Relaxed structures from a DFT study of H2S adsorbed on Si(100)-(2×1), with one OH and one H on each dimer, and every OH on the same side of the row

They can include metastable forms and reference structures, such as a clean host or a free molecule. Learned potentials proposed many of the starting structures, and made any amorphous part.

A slab (H26O4SSi56), relaxed in r2SCAN+rVV10 with the first 32 atoms held:
87
Lattice="10.8715 0 0 0 10.8715 0 0 0 28" pbc="T T F"
H 0.806 0.806 5.006
H 6.239 0.804 5
H 1.912 1.912 5.006
H 7.35 1.914 5
H 3.524 3.524 5.006
H 8.957 3.522 5
H 4.63 4.63 5.006
H 10.068 4.632 5
H 0.804 6.239 5
H 6.242 6.242 5.006
H 7.348 7.348 5.006
H 1.914 7.35 5
H 3.522 8.957 5
H 8.959 8.959 5.006
H 4.632 10.068 5
H 10.066 10.066 5.006
Si 0 0 5.928
Si 5.436 0 5.928
Si 2.718 2.718 5.928
Si 8.154 2.718 5.928
Si 0 5.436 5.928
Si 5.436 5.436 5.928
Si 2.718 8.154 5.928
Si 8.154 8.154 5.928
Si 4.077 1.359 7.287
Si 9.513 1.359 7.287
Si 1.359 4.077 7.287
Si 6.795 4.077 7.287
Si 4.077 6.795 7.287
Si 9.513 6.795 7.287
Si 1.359 9.513 7.287
Si 6.795 9.513 7.287
Si 8.133 0.025 8.643
Si 5.46 2.706 8.644
Si 10.847 2.739 8.644
Si 8.168 5.41 8.644
Si 2.697 5.461 8.645
Si 0.031 8.135 8.642
Si 5.411 8.175 8.644
Si 2.735 10.843 8.643
Si 1.351 1.348 9.92
Si 4.085 4.091 9.929
Si 6.778 6.782 9.925
Si 9.525 9.521 9.916
Si 6.799 1.368 10.075
Si 9.507 4.074 10.078
Si 1.369 6.802 10.083
Si 4.069 9.504 10.082
Si 2.742 2.691 11.21
Si 8.184 8.123 11.2
Si 10.865 0.004 11.268
Si 5.42 5.449 11.289
Si 5.435 0.002 11.451
Si 8.154 2.719 11.491
Si 0.008 5.43 11.457
Si 2.727 8.145 11.509
Si 6.88 9.424 12.633
Si 4.019 1.421 12.72
Si 1.448 3.987 12.656
Si 6.722 4.145 12.744
Si 9.453 6.849 12.714
Si 1.293 9.584 12.742
Si 9.574 1.299 12.771
Si 4.134 6.73 12.825
Si 2.218 0.52 13.937
Si 0.52 2.248 13.945
Si 7.664 5.938 13.943
Si 5.992 7.687 13.943
Si 10.354 8.654 13.928
Si 8.617 10.336 13.92
Si 4.93 3.21 13.95
Si 3.177 4.881 13.979
H 2.595 0.17 15.341
H 5.295 2.823 15.346
H 8.043 5.59 15.345
H 10.678 8.285 15.341
O 7.966 10.591 15.44
O 0.098 2.731 15.475
O 2.576 5.075 15.506
O 5.684 8.26 15.485
H 2.161 8.639 15.789
H 6.271 8.98 15.757
H 0.676 3.404 15.856
H 2.624 5.958 15.928
H 8.492 0.226 16.066
H 3.953 8.182 16.394
S 2.688 7.985 16.838
